Relaxed surfaces of MoBe (Pm-3m)

Miller indices refer to the conventional cell with roughly a = 2.8 Å. A slab's termination, or an adsorbate's site, needn't be the most stable one. Unless it was free, the lattice is the bulk crystal's, which may come from another functional.

A (211) slab (13 Be and 13 Mo atoms), relaxed in r2SCAN with the first 10 atoms held:
26
Lattice="4.0692 0 0 0 4.9837 0 0 0 28.6761" pbc="T T F"
Be 0 0.831 11.989
Mo 0 3.322 11.989
Mo 2.035 1.661 13.163
Be 2.035 4.153 13.163
Mo 0 0 14.338
Be 0 2.492 14.338
Be 2.035 0.831 15.513
Mo 2.035 3.322 15.513
Mo 0 1.661 16.687
Be 0 4.153 16.687
Mo 0 4.675 7.205
Be 0 2.239 7.586
Be 2.035 1.15 8.014
Mo 2.035 3.628 8.26
Mo 0 0.633 9.476
Be 0 3.155 9.603
Be 2.035 2.077 10.576
Mo 2.035 4.545 10.757
Mo 2.035 0.439 17.919
Be 2.035 2.907 18.1
Be 0 1.829 19.073
Mo 0 4.351 19.2
Mo 2.035 1.355 20.416
Be 2.035 3.834 20.663
Be 0 2.744 21.09
Mo 0 0.309 21.471
